Relaxed structures from a DFT study of an O vacancy near the interface of Al2O3 on Al0.25Ga0.75N(0001)

They can include metastable forms and reference structures, such as a clean host or a free molecule. Learned potentials proposed many of the starting structures, and made any amorphous part.

A periodic cell (Al71Ga56H4N75O78, charge +2), relaxed in r2SCAN:
284
Lattice="11.4785 0 0 -0.4415 11.47 0 -0.3357 -0.4538 23.5157" pbc="T T T"
N 3.479 0.883 0.011
N 5.565 3.175 0.04
N 2.519 4.008 0.122
N 10.932 4.797 0.119
N 7.825 5.493 0.07
N 0.795 10.082 0.059
N 0.346 1.677 0.199
N 8.711 2.394 0.16
N 4.697 6.291 0.209
N 6.904 8.589 0.19
N 6.524 0.155 0.32
N 1.719 7.078 0.288
N 3.926 9.32 0.254
N 9.103 10.917 0.343
N 10.021 7.842 0.352
Al 5.164 1.45 0.724
Ga 2.171 2.179 0.713
Ga 10.466 3.001 0.749
Ga 7.337 3.715 0.69
Ga 4.311 4.462 0.77
Ga 1.204 5.252 0.809
Ga 9.552 5.995 0.82
Ga 6.525 6.76 0.786
Ga 2.551 10.619 0.761
Ga 10.949 11.33 0.81
Al 8.27 0.712 0.887
Al 3.469 7.567 0.857
Ga 0.34 8.347 0.86
Ga 8.646 9.091 0.916
Al 5.647 9.828 0.861
N 5.161 1.371 2.672
N 2.143 2.15 2.694
N 10.507 2.951 2.706
N 7.387 3.71 2.694
N 4.306 4.474 2.732
N 6.511 6.781 2.749
N 3.387 7.542 2.748
N 2.54 10.648 2.727
N 8.229 0.661 2.769
N 1.226 5.287 2.763
N 9.598 5.995 2.779
N 0.38 8.287 2.805
N 8.709 9.072 2.835
N 5.647 9.871 2.752
N 10.939 11.349 2.757
Al 6.491 0.16 3.34
Al 3.432 0.912 3.329
Ga 0.358 1.677 3.345
Ga 8.727 2.454 3.344
Ga 5.627 3.17 3.309
Ga 2.535 3.955 3.33
Ga 10.94 4.726 3.376
Ga 7.819 5.483 3.363
Ga 4.742 6.264 3.357
Al 1.669 7.025 3.377
Ga 10.056 7.788 3.389
Ga 6.937 8.56 3.413
Ga 3.859 9.347 3.351
Ga 0.798 10.093 3.399
Ga 9.154 10.871 3.397
N 6.516 0.137 5.248
N 3.398 0.861 5.252
N 0.309 1.685 5.312
N 8.78 2.438 5.309
N 5.637 3.174 5.274
N 2.536 3.943 5.287
N 10.926 4.673 5.344
N 7.806 5.512 5.334
N 4.791 6.282 5.331
N 1.658 7.005 5.283
N 3.84 9.358 5.315
N 10.028 7.805 5.357
N 6.983 8.528 5.378
N 0.821 10.088 5.355
N 9.167 10.799 5.362
Ga 8.28 0.644 5.915
Ga 5.169 1.387 5.887
Ga 2.095 2.159 5.927
Al 10.501 2.921 5.931
Ga 7.409 3.686 5.89
Ga 4.31 4.461 5.868
Ga 1.224 5.218 5.938
Ga 9.61 5.987 5.916
Al 6.527 6.776 5.914
Ga 3.42 7.554 5.907
Ga 0.343 8.29 5.942
Al 8.726 9.049 5.941
Ga 5.633 9.832 5.924
Al 2.545 10.599 5.922
Ga 10.945 11.352 5.953
N 5.16 1.385 7.844
N 10.499 2.86 7.846
N 4.266 4.433 7.82
N 6.537 6.77 7.835
N 2.565 10.561 7.832
N -0.057 -0.102 7.927
N 8.285 0.655 7.883
N 2.063 2.187 7.912
N 7.436 3.633 7.853
N 1.267 5.18 7.924
N 9.631 5.956 7.882
N 3.43 7.589 7.875
N 0.349 8.258 7.914
N 8.741 9.043 7.868
N 5.599 9.822 7.903
Ga 4.73 6.235 8.347
Al 8.756 2.393 8.443
Ga 5.626 3.172 8.408
Ga 7.848 5.438 8.399
Ga 6.506 0.154 8.507
Ga 3.393 0.881 8.494
Al 0.339 1.651 8.506
Al 2.571 3.918 8.483
Ga 10.944 4.656 8.489
Ga 1.691 6.99 8.508
Ga 10.058 7.74 8.507
Ga 6.963 8.581 8.468
Al 3.856 9.345 8.475
Ga 0.81 10.045 8.53
Ga 9.192 10.846 8.491
N 8.784 2.404 10.335
N 5.605 3.193 10.349
N 4.755 6.203 10.28
N 0.315 1.65 10.444
N 2.661 3.924 10.411
N 7.796 5.433 10.38
N 3.86 9.393 10.379
N 9.21 10.828 10.447
N 6.469 0.155 10.474
N 3.364 0.845 10.465
N 10.926 4.618 10.475
N 1.751 6.959 10.512
N 10.061 7.676 10.492
N 0.841 9.981 10.527
N 6.94 8.605 10.575
Ga 6.498 6.758 10.722
Ga 7.391 3.607 10.899
Al 4.402 4.483 10.949
Ga 3.551 7.576 10.935
Ga 5.112 1.457 11.025
Al 10.465 2.857 11.029
Ga 1.268 5.142 10.998
Ga 9.545 5.855 11.037
Ga 8.8 9.071 11.049
Ga -0.049 -0.17 11.095
Ga 8.281 0.634 11.076
Ga 2.083 2.17 11.066
Ga 0.385 8.166 11.1
Al 5.563 9.9 11.07
Al 2.546 10.576 11.118
H 8.34 0.612 12.612
O 4.355 7.516 12.63
O 7.336 3.294 12.741
O 4.9 4.753 12.678
O 1.257 4.865 12.822
O 9.485 9.056 12.845
O 5.275 10.039 12.798
O 4.705 2.014 12.853
O 10.377 2.862 12.851
O 9.047 6.027 12.886
O 2.56 10.847 12.895
O -0.185 11.081 12.946
O 1.817 2.269 13.005
O 0.211 7.531 13.027
Al 9.922 7.447 13.3
Al 5.707 3.348 13.619
Al 8.756 2.817 13.731
Al 0.442 3.488 13.683
Al 4.238 6.071 13.679
Al 5.243 8.536 13.882
Al 4.077 10.898 13.887
Al 3.296 2.268 13.99
Al 10.655 9.825 14.003
Al 1.642 -0.032 14.141
Al 0.92 6.165 14.06
O 10.954 5.062 14.446
O 2.689 6.273 14.457
O 8.644 1.293 14.649
O 6.829 8.736 14.704
O 4.124 3.629 14.804
O 5.259 6.854 14.824
O 5.542 0.44 14.901
Al 9.2 5.597 14.884
O 4.075 9.424 14.911
O 3.127 0.759 14.973
O 9.76 7.401 15.016
O 0.727 9.82 15.021
O 6.589 2.913 15.122
O 8.89 3.877 15.086
O 0.399 0.863 15.152
O 9.445 10.339 15.164
Al 10.109 0.597 15.387
O 0.962 3.352 15.397
Al 7.03 1.128 15.503
O 7.53 5.826 15.672
Al 7.928 9.627 15.745
Al 6.614 7.333 15.929
O 0.815 6.276 16.025
Al -0.082 4.743 16.239
Al 2.513 6.465 16.224
Al 7.393 4.106 16.252
Al 4.544 0.832 16.427
O 7.283 11.081 16.459
Al 0.583 2.012 16.629
Al 4.29 3.92 16.568
Al 4.029 9.122 16.631
O 2.506 8.174 16.685
Al 0.994 9.202 16.686
O 9.879 5.677 16.845
O 8.054 8.226 16.831
O 10.301 1.439 16.858
Al 9.693 7.474 16.862
O 6.167 1.405 17.119
O 3.787 2.325 17.133
O 3.188 5.192 17.218
O 5.327 7.986 17.167
O 10.845 8.787 17.239
O 5.857 4.416 17.262
O 3.963 10.746 17.346
O -0.097 3.536 17.563
O 8.464 3.763 17.697
Al 7.168 0.33 17.999
O 1.527 1.376 18.035
Al 9.559 2.461 18.047
O 1.549 9.857 18.302
Al 9.057 5.297 18.571
O 8.481 1.161 18.72
Al 3.273 2.274 18.846
O 9.698 7.162 18.814
Al 5.071 7.601 18.896
Al 10.273 9.261 18.911
Al 1.524 -0.054 19.104
Al 5.852 4.566 19.086
O 5.905 10.727 19.126
O -0.639 10.972 19.126
O 2.119 3.651 19.209
Al 2.876 5.293 19.219
O 1.578 6.595 19.185
O 3.725 8.752 19.179
O 8.676 10.046 19.183
O 4.601 5.947 19.256
Al 4.093 10.603 19.262
Al 0.29 3.436 19.356
O 3.396 0.553 19.495
O 10.572 2.126 19.498
O 10.605 4.891 19.517
Al 1.912 8.405 19.456
Al 9.863 0.433 19.587
O 4.786 3.186 19.552
O 7.498 5.162 19.58
Al -0.247 6.631 19.724
Al 7.116 9.611 19.731
O 6.486 8.023 19.782
O 0.088 8.477 19.92
O 1.564 -0.349 21.007
O 6.7 1.994 21.228
O 0.54 3.586 21.218
O 2.988 5.119 21.158
O 3.955 10.519 21.191
O 9.306 0.538 21.306
O 2.032 8.565 21.29
O 3.372 2.231 21.431
Al 5.212 2.851 21.43
O 5.757 4.696 21.404
O 8.911 3.778 21.472
Al 7.564 5.057 21.519
O 10.797 6.328 21.474
O 7.236 9.674 21.497
Al 3.158 0.391 21.552
O 8 6.852 21.608
O 4.805 7.57 21.581
O 10.011 9.203 21.635
Al 0.457 9.512 21.622
Al 10.565 4.488 21.722
Al 8.318 2.044 21.782
Al 2.228 3.602 21.756
Al 6.605 7.998 21.757
Al 4.437 5.832 21.859
Al 3.637 8.911 21.907
Al 9.597 7.48 22.049
Al 8.741 10.402 22.041
H -0.001 1.194 22.692
H 6.223 -0.318 22.809
H 1.353 6.646 22.783

A periodic cell (Al71Ga56H4N75O78), relaxed in r2SCAN:
284
Lattice="11.4785 0 0 -0.4415 11.47 0 -0.3357 -0.4538 23.5157" pbc="T T T"
N 3.49 0.888 0.018
N 5.575 3.181 0.04
N 2.524 4.003 0.124
N 10.946 4.797 0.119
N 7.84 5.496 0.066
N 0.799 10.09 0.06
N 0.353 1.685 0.2
N 8.719 2.4 0.152
N 4.706 6.293 0.204
N 6.917 8.594 0.187
N 6.533 0.166 0.319
N 1.731 7.083 0.28
N 10.037 7.845 0.325
N 3.945 9.33 0.258
N 9.111 10.923 0.33
Al 5.172 1.462 0.732
Ga 2.179 2.182 0.728
Ga 7.345 3.722 0.692
Ga 10.471 3.008 0.754
Ga 4.319 4.466 0.771
Ga 1.216 5.256 0.813
Ga 9.565 6.002 0.814
Ga 6.535 6.764 0.785
Ga 2.562 10.626 0.764
Ga 10.954 11.34 0.808
Al 8.28 0.721 0.885
Al 3.482 7.575 0.85
Ga 0.35 8.354 0.855
Ga 8.663 9.093 0.903
Al 5.663 9.838 0.865
N 5.166 1.397 2.676
N 2.148 2.172 2.703
N 10.509 2.972 2.707
N 7.392 3.729 2.691
N 4.31 4.493 2.73
N 6.517 6.801 2.738
N 3.392 7.562 2.736
N 2.547 10.671 2.724
N 8.234 0.686 2.763
N 1.234 5.306 2.764
N 9.605 6.016 2.767
N 0.388 8.308 2.796
N 8.719 9.093 2.818
N 5.655 9.895 2.75
N 10.943 11.374 2.751
Al 6.497 0.186 3.346
Al 3.438 0.935 3.34
Ga 5.633 3.197 3.328
Ga 0.36 1.701 3.357
Ga 8.728 2.478 3.36
Ga 2.545 3.979 3.35
Ga 10.943 4.749 3.385
Ga 7.825 5.505 3.364
Ga 4.747 6.286 3.359
Al 1.678 7.048 3.381
Ga 10.062 7.809 3.389
Ga 6.946 8.582 3.411
Ga 3.864 9.366 3.355
Ga 0.803 10.118 3.399
Ga 9.157 10.893 3.398
N 6.516 0.181 5.246
N 3.402 0.899 5.257
N 0.309 1.726 5.315
N 8.779 2.48 5.319
N 5.641 3.219 5.287
N 2.544 3.981 5.304
N 10.923 4.709 5.345
N 7.806 5.548 5.316
N 4.794 6.318 5.314
N 1.665 7.038 5.279
N 10.028 7.841 5.34
N 3.836 9.388 5.306
N 0.822 10.13 5.344
N 6.984 8.565 5.359
N 9.165 10.84 5.351
Ga 8.279 0.684 5.932
Ga 5.173 1.433 5.909
Ga 2.095 2.195 5.948
Ga 7.412 3.739 5.929
Ga 4.32 4.516 5.906
Ga 9.598 6.027 5.93
Al 6.527 6.811 5.919
Ga 3.431 7.581 5.929
Ga 0.343 8.328 5.937
Al 8.725 9.087 5.943
Ga 5.631 9.869 5.926
Al 2.548 10.635 5.927
Ga 11.384 -0.079 5.961
Al 10.5 2.961 5.952
Ga 1.22 5.257 5.953
N 4.277 4.51 7.849
N 6.537 6.818 7.802
N 8.74 9.098 7.84
N 2.564 10.611 7.827
N -0.063 -0.047 7.918
N 8.28 0.711 7.891
N 5.16 1.449 7.86
N 2.058 2.233 7.926
N 10.497 2.906 7.864
N 7.439 3.708 7.881
N 1.252 5.228 7.928
N 9.612 6.013 7.872
N 3.441 7.623 7.884
N 0.347 8.317 7.884
N 5.583 9.877 7.872
Ga 5.631 3.24 8.447
Ga 6.499 0.191 8.513
Ga 3.394 0.927 8.512
Al 0.33 1.691 8.544
Al 8.746 2.454 8.471
Al 2.577 3.976 8.482
Ga 10.906 4.723 8.506
Ga 7.826 5.54 8.5
Ga 4.786 6.313 8.461
Ga 1.682 7.055 8.504
Ga 10.054 7.796 8.503
Ga 6.948 8.611 8.487
Al 3.855 9.384 8.475
Ga 0.802 10.098 8.529
Ga 9.188 10.887 8.501
N 8.778 2.465 10.357
N 5.608 3.274 10.385
N 2.662 3.986 10.392
N 7.802 5.547 10.435
N 4.808 6.302 10.382
N 10.06 7.764 10.449
N 6.917 8.723 10.418
N 3.846 9.424 10.372
N 9.21 10.89 10.447
N 6.451 0.212 10.48
N 3.365 0.895 10.484
N 0.305 1.681 10.496
N 10.886 4.697 10.482
N 1.697 7.034 10.478
N 0.84 10.048 10.491
Ga 7.412 3.729 10.92
Ga 1.244 5.206 10.889
Ga 5.12 1.522 11.028
Al 10.462 2.93 11.045
Al 4.397 4.577 10.979
Ga 3.503 7.601 10.953
Ga 8.738 9.115 10.984
Al 5.574 9.922 11.018
Ga 8.275 0.686 11.072
Ga 2.084 2.236 11.065
Ga 9.537 6.006 11.143
Ga 0.338 8.259 11.133
Al 2.537 10.602 11.098
Ga -0.07 -0.19 11.184
Ga 6.521 6.902 11.263
H 8.306 0.668 12.607
O 1.201 5.001 12.723
O 7.343 3.36 12.756
O 4.744 4.753 12.752
O 3.863 7.478 12.779
O 9 8.888 12.815
O 5.251 9.913 12.766
O 4.734 2.008 12.861
O 10.417 2.981 12.87
O 2.53 10.77 12.891
O 1.871 2.433 12.989
O 8.984 6.087 13.009
O 0.224 7.856 13.025
O -0.297 10.675 12.981
Al 7.963 7.552 13.314
Al 5.699 3.374 13.624
Al 8.779 2.864 13.748
Al 0.518 3.582 13.669
Al 3.964 6.003 13.787
Al 0.834 6.376 13.785
Al 5.136 8.37 13.773
Al 4.072 10.826 13.878
Al 3.311 2.172 13.987
Al 10.513 9.088 13.955
Al 1.096 11.094 14.146
O 8.711 1.291 14.624
O -0.357 5.321 14.577
O 6.923 8.484 14.591
O 2.403 6.185 14.669
O 5.583 0.401 14.825
O 4.137 3.552 14.84
Al 9.341 5.743 14.79
O 5.108 6.796 14.846
O 4.149 9.363 14.919
O 3.167 0.643 14.952
O 0.466 0.779 15.046
O 9.741 7.599 15.019
O 6.688 2.913 15.09
O 9.043 3.966 15.054
O 0.753 9.62 15.121
O 9.458 10.183 15.068
Al 10.187 0.428 15.233
Al 7.072 1.09 15.43
O 0.871 3.339 15.4
O 7.509 5.838 15.471
Al 7.979 9.511 15.722
Al 6.51 7.213 15.97
Al 7.514 4.137 16.17
Al -0.139 4.722 16.32
Al 4.56 0.76 16.366
Al 2.328 6.344 16.441
O 7.251 10.958 16.364
Al 0.561 1.914 16.545
Al 4.354 3.868 16.583
Al 3.993 9.044 16.618
O 10.326 1.259 16.763
O 9.72 5.694 16.813
O 2.492 8.09 16.768
Al 0.975 9.124 16.779
O 0.712 6.121 16.884
Al 9.666 7.488 16.89
O 7.962 8.148 16.868
O 6.193 1.335 17.044
O 3.833 2.263 17.121
O 5.934 4.44 17.216
O 5.3 7.93 17.186
O 3.266 5.114 17.286
O 10.797 8.809 17.315
O 3.963 10.685 17.324
O -0.217 3.395 17.54
O 8.487 3.689 17.661
Al 7.189 0.242 17.906
Al 9.615 2.369 17.933
O 1.523 1.317 17.984
O 1.571 9.817 18.364
Al 9.073 5.245 18.546
O 8.501 1.081 18.621
Al 3.261 2.234 18.8
O 9.716 7.135 18.851
Al 5.075 7.578 18.923
Al 5.888 4.547 19.044
Al 10.27 9.206 18.99
Al 1.52 -0.081 19.108
O 5.91 10.703 19.09
O 2.096 3.591 19.198
Al 2.925 5.217 19.245
O 3.752 8.737 19.23
O 8.672 10.012 19.2
Al 4.094 10.585 19.234
O -0.634 10.922 19.202
Al 0.266 3.371 19.329
O 4.647 5.921 19.295
O 1.688 6.562 19.35
O 3.399 0.537 19.483
O 10.552 2.062 19.477
O 4.778 3.198 19.518
O 10.64 4.851 19.473
Al 1.95 8.367 19.515
Al 9.845 0.391 19.566
O 7.525 5.123 19.567
Al -0.187 6.576 19.681
Al 7.106 9.599 19.732
O 6.497 8.005 19.792
O 0.123 8.427 19.953
O 1.584 -0.343 21.025
O 6.705 1.999 21.214
O 0.538 3.534 21.213
O 3.037 5.039 21.171
O 3.986 10.53 21.192
O 9.278 0.524 21.288
O 2.056 8.59 21.336
O 3.399 2.211 21.434
Al 5.217 2.856 21.417
O 5.785 4.68 21.418
O 10.808 6.285 21.449
O 8.929 3.766 21.47
Al 7.583 5.044 21.51
O 7.227 9.669 21.499
Al 3.18 0.383 21.553
O 8.012 6.84 21.601
O 4.817 7.559 21.592
O 10.013 9.195 21.612
Al 0.474 9.516 21.625
Al 10.585 4.465 21.723
Al 8.323 2.038 21.771
Al 2.229 3.558 21.759
Al 6.618 7.986 21.759
Al 4.46 5.813 21.853
Al 3.669 8.923 21.913
Al 9.623 7.456 22.014
Al 8.739 10.393 22.029
H 0.013 1.208 22.694
H 6.225 -0.305 22.809
H 1.36 6.648 22.775

A periodic cell (Al71Ga56H4N75O78, charge +1, net moment 1 μB), relaxed in r2SCAN:
284
Lattice="11.4785 0 0 -0.4415 11.47 0 -0.3357 -0.4538 23.5157" pbc="T T T"
N 3.485 0.884 0.013
N 5.568 3.178 0.037
N 2.52 4.004 0.125
N 10.937 4.8 0.122
N 7.832 5.497 0.068
N 0.795 10.087 0.059
N 0.348 1.68 0.197
N 8.714 2.398 0.155
N 4.702 6.293 0.203
N 6.91 8.593 0.185
N 6.528 0.161 0.316
N 1.725 7.08 0.281
N 10.028 7.844 0.34
N 3.933 9.326 0.254
N 9.105 10.919 0.339
Al 5.168 1.454 0.725
Ga 2.175 2.178 0.718
Ga 10.468 3.004 0.748
Ga 7.341 3.719 0.687
Ga 4.315 4.465 0.766
Ga 1.21 5.254 0.809
Ga 9.557 6 0.818
Ga 6.529 6.764 0.782
Al 3.476 7.57 0.85
Ga 2.555 10.621 0.761
Ga 10.95 11.334 0.808
Al 8.274 0.717 0.884
Ga 0.345 8.351 0.856
Ga 8.653 9.091 0.909
Al 5.654 9.833 0.859
N 5.166 1.38 2.671
N 2.148 2.156 2.695
N 10.51 2.958 2.704
N 7.39 3.717 2.687
N 4.311 4.481 2.725
N 6.515 6.789 2.739
N 3.391 7.549 2.738
N 5.652 9.88 2.747
N 2.545 10.655 2.724
N 8.232 0.669 2.764
N 1.232 5.294 2.762
N 9.603 6.004 2.772
N 0.385 8.294 2.799
N 8.715 9.079 2.826
N 10.942 11.357 2.753
Al 6.495 0.168 3.342
Al 3.438 0.918 3.331
Ga 0.361 1.685 3.345
Ga 8.728 2.462 3.346
Ga 5.631 3.18 3.314
Ga 2.544 3.963 3.333
Ga 10.943 4.734 3.375
Ga 7.822 5.491 3.358
Ga 4.746 6.272 3.351
Al 1.677 7.034 3.376
Ga 10.06 7.796 3.387
Ga 6.942 8.569 3.409
Ga 3.865 9.353 3.351
Ga 0.803 10.101 3.397
Ga 9.156 10.878 3.396
N 6.519 0.149 5.247
N 3.406 0.872 5.25
N 0.314 1.697 5.307
N 8.781 2.451 5.307
N 5.642 3.189 5.275
N 2.547 3.954 5.287
N 10.927 4.684 5.339
N 7.808 5.523 5.318
N 4.797 6.294 5.313
N 1.666 7.017 5.278
N 10.031 7.818 5.348
N 3.846 9.367 5.308
N 0.827 10.101 5.35
N 6.987 8.542 5.362
N 9.17 10.813 5.356
Ga 8.281 0.658 5.919
Ga 5.176 1.403 5.894
Ga 2.103 2.169 5.926
Al 10.502 2.932 5.927
Ga 7.413 3.706 5.903
Ga 4.322 4.484 5.881
Ga 1.228 5.229 5.93
Ga 9.604 6 5.916
Al 6.53 6.789 5.909
Ga 3.434 7.56 5.912
Ga 0.346 8.302 5.936
Al 8.726 9.061 5.941
Ga 5.639 9.841 5.932
Al 2.554 10.609 5.921
Ga 11.39 -0.106 5.952
N 5.167 1.407 7.849
N 10.5 2.869 7.837
N 4.282 4.467 7.828
N 6.542 6.79 7.801
N 2.575 10.577 7.828
N -0.052 -0.083 7.921
N 8.286 0.674 7.885
N 2.071 2.199 7.905
N 7.442 3.661 7.859
N 1.268 5.188 7.909
N 9.622 5.973 7.87
N 3.445 7.598 7.87
N 0.353 8.276 7.902
N 8.743 9.062 7.854
N 5.603 9.834 7.899
Al 8.755 2.416 8.448
Ga 5.634 3.198 8.421
Ga 7.824 5.485 8.443
Ga 4.775 6.271 8.413
Ga 6.507 0.161 8.511
Ga 3.403 0.896 8.498
Al 0.344 1.67 8.504
Al 2.587 3.934 8.465
Ga 10.933 4.673 8.463
Ga 1.702 7.004 8.483
Ga 10.053 7.757 8.49
Ga 6.963 8.569 8.506
Al 3.863 9.351 8.477
Ga 0.819 10.064 8.518
Ga 9.193 10.857 8.486
N 8.788 2.424 10.341
N 4.788 6.248 10.325
N 0.325 1.673 10.447
N 5.609 3.226 10.362
N 2.672 3.932 10.385
N 10.921 4.628 10.44
N 7.794 5.471 10.387
N 3.86 9.393 10.38
N 9.226 10.857 10.44
N 6.466 0.177 10.483
N 3.373 0.861 10.471
N 1.731 6.968 10.469
N 10.056 7.699 10.472
N 6.959 8.657 10.503
N 0.856 10.006 10.512
Ga 7.403 3.659 10.895
Al 4.402 4.532 10.949
Ga 1.262 5.142 10.902
Ga 5.121 1.489 11.032
Al 10.472 2.882 11.028
Ga 9.541 5.87 11.009
Ga 3.535 7.566 10.951
Ga 0.378 8.19 11.038
Ga 8.781 9.094 11.021
Al 5.589 9.89 11.029
Ga -0.038 -0.153 11.087
Ga 8.286 0.654 11.067
Ga 2.096 2.192 11.064
Ga 6.518 6.794 11.145
Al 2.562 10.586 11.12
H 8.344 0.636 12.605
O 7.341 3.344 12.744
O 4.781 4.749 12.706
O 1.241 4.833 12.736
O 3.957 7.478 12.759
O 9.482 9.076 12.823
O 5.285 9.923 12.762
O 4.724 2.04 12.864
O 10.398 2.906 12.86
O 9.162 5.981 12.898
O 2.593 10.872 12.909
O -0.156 11.076 12.934
O 1.839 2.285 13.02
O 0.209 7.567 12.962
Al 9.912 7.472 13.281
Al 5.706 3.397 13.612
Al 8.76 2.833 13.724
Al 0.478 3.469 13.704
Al 4.045 5.998 13.767
Al 0.909 6.168 13.833
Al 5.192 8.401 13.83
Al 4.134 10.801 13.845
Al 3.325 2.262 14.003
Al 10.649 9.842 13.995
Al 1.647 -0.023 14.156
O -0.402 5.192 14.548
O 8.628 1.305 14.645
O 2.479 6.161 14.639
O 6.774 8.666 14.697
O 4.113 3.652 14.831
O 5.158 6.788 14.827
O 5.507 0.422 14.858
Al 9.217 5.621 14.882
O 4.085 9.374 14.892
O 3.073 0.806 15.03
O 9.788 7.433 15.007
O 0.717 9.83 15.032
O 0.349 0.86 15.124
O 6.603 2.917 15.106
O 8.966 3.883 15.077
O 9.403 10.319 15.132
Al 10.063 0.568 15.39
O 0.92 3.342 15.436
Al 7 1.115 15.469
O 7.487 5.789 15.558
Al 7.892 9.57 15.716
Al 6.568 7.276 15.899
Al 7.416 4.103 16.231
Al -0.116 4.741 16.326
Al 4.499 0.808 16.403
Al 2.348 6.41 16.406
O 7.256 11.046 16.419
Al 0.543 1.971 16.625
Al 4.304 3.919 16.595
Al 4.011 9.078 16.603
O 0.697 6.221 16.707
O 2.471 8.164 16.682
Al 0.974 9.207 16.706
O 9.735 5.663 16.818
O 8.037 8.172 16.808
O 10.281 1.338 16.893
Al 9.711 7.471 16.868
O 6.142 1.372 17.08
O 3.794 2.32 17.147
O 5.309 7.95 17.164
O 10.806 8.843 17.237
O 5.881 4.421 17.263
O 3.224 5.173 17.293
O 3.942 10.712 17.319
O -0.202 3.454 17.576
O 8.441 3.722 17.698
Al 7.157 0.307 17.96
O 1.506 1.354 18.026
Al 9.561 2.435 18.041
O 1.548 9.852 18.323
Al 9.047 5.281 18.555
O 8.456 1.138 18.711
Al 3.266 2.267 18.846
O 9.725 7.161 18.805
Al 5.07 7.59 18.895
Al 10.266 9.245 18.926
Al 1.511 -0.061 19.114
Al 5.865 4.563 19.086
O 5.891 10.717 19.101
O 2.094 3.627 19.217
Al 2.897 5.261 19.25
O 3.728 8.743 19.19
O 8.665 10.034 19.181
Al 4.079 10.591 19.236
O -0.647 10.954 19.17
O 4.624 5.941 19.302
O 1.641 6.589 19.298
Al 0.266 3.406 19.362
O 3.393 0.547 19.485
O 10.542 2.102 19.526
O 10.611 4.882 19.494
Al 1.923 8.396 19.483
Al 9.838 0.412 19.582
O 4.777 3.196 19.554
O 7.508 5.158 19.581
Al -0.213 6.611 19.697
Al 7.101 9.614 19.727
O 6.484 8.022 19.782
O 0.098 8.465 19.923
O 1.568 -0.34 21.018
O 6.7 1.997 21.226
O 0.532 3.571 21.225
O 3.011 5.078 21.175
O 3.964 10.524 21.185
O 9.286 0.527 21.305
O 2.035 8.588 21.31
O 3.377 2.219 21.431
Al 5.213 2.853 21.433
O 5.773 4.689 21.413
O 8.916 3.778 21.474
Al 7.573 5.057 21.52
O 10.8 6.316 21.458
O 7.227 9.677 21.494
Al 3.167 0.385 21.552
O 8.004 6.854 21.604
O 4.808 7.571 21.589
O 10.009 9.202 21.627
Al 0.458 9.519 21.621
Al 10.568 4.487 21.728
Al 8.32 2.042 21.775
Al 2.224 3.581 21.76
Al 6.607 7.998 21.753
Al 4.45 5.827 21.85
Al 3.647 8.919 21.908
Al 9.607 7.474 22.033
Al 8.736 10.396 22.038
H 0.003 1.198 22.691
H 6.224 -0.311 22.805
H 1.355 6.646 22.776
